Relaxed structures: AuZn with Pd on 4 of 10 Au sites and Bi on 5 of 10 Zn sites

The cell and atoms relaxed within their starting symmetry. The learned potential PET-MAD chose the sites of any additives.

The crystal (Au6Bi5Pd4Zn5), relaxed in r2SCAN:
20
Lattice="6.8344 -0.0946 -0.276 -2.8507 6.3531 0.3332 -1.6306 -0.2547 9.269" pbc="T T T"
Au 0.003 0.198 0.701
Zn 3.363 3.869 0.805
Au 2.791 1.235 1.306
Zn -0.659 5.018 1.778
Au -1.375 2.404 1.977
Pd 1.33 3.488 2.335
Zn 1.948 6.015 2.519
Zn 0.673 1.055 3.135
Au -2.693 4.758 3.527
Pd -0.05 5.904 4.14
Zn -0.474 3.365 4.296
Au 5.334 0.782 4.546
Bi 2.914 2.369 4.49
Pd 0.678 2.166 6.197
Bi -2.107 5.726 6.295
Bi 1.162 4.896 6.746
Bi 2.686 1.448 8.064
Bi -0.794 2.458 8.56
Au -3.152 4.386 8.637
Pd -0.331 5.122 9.322
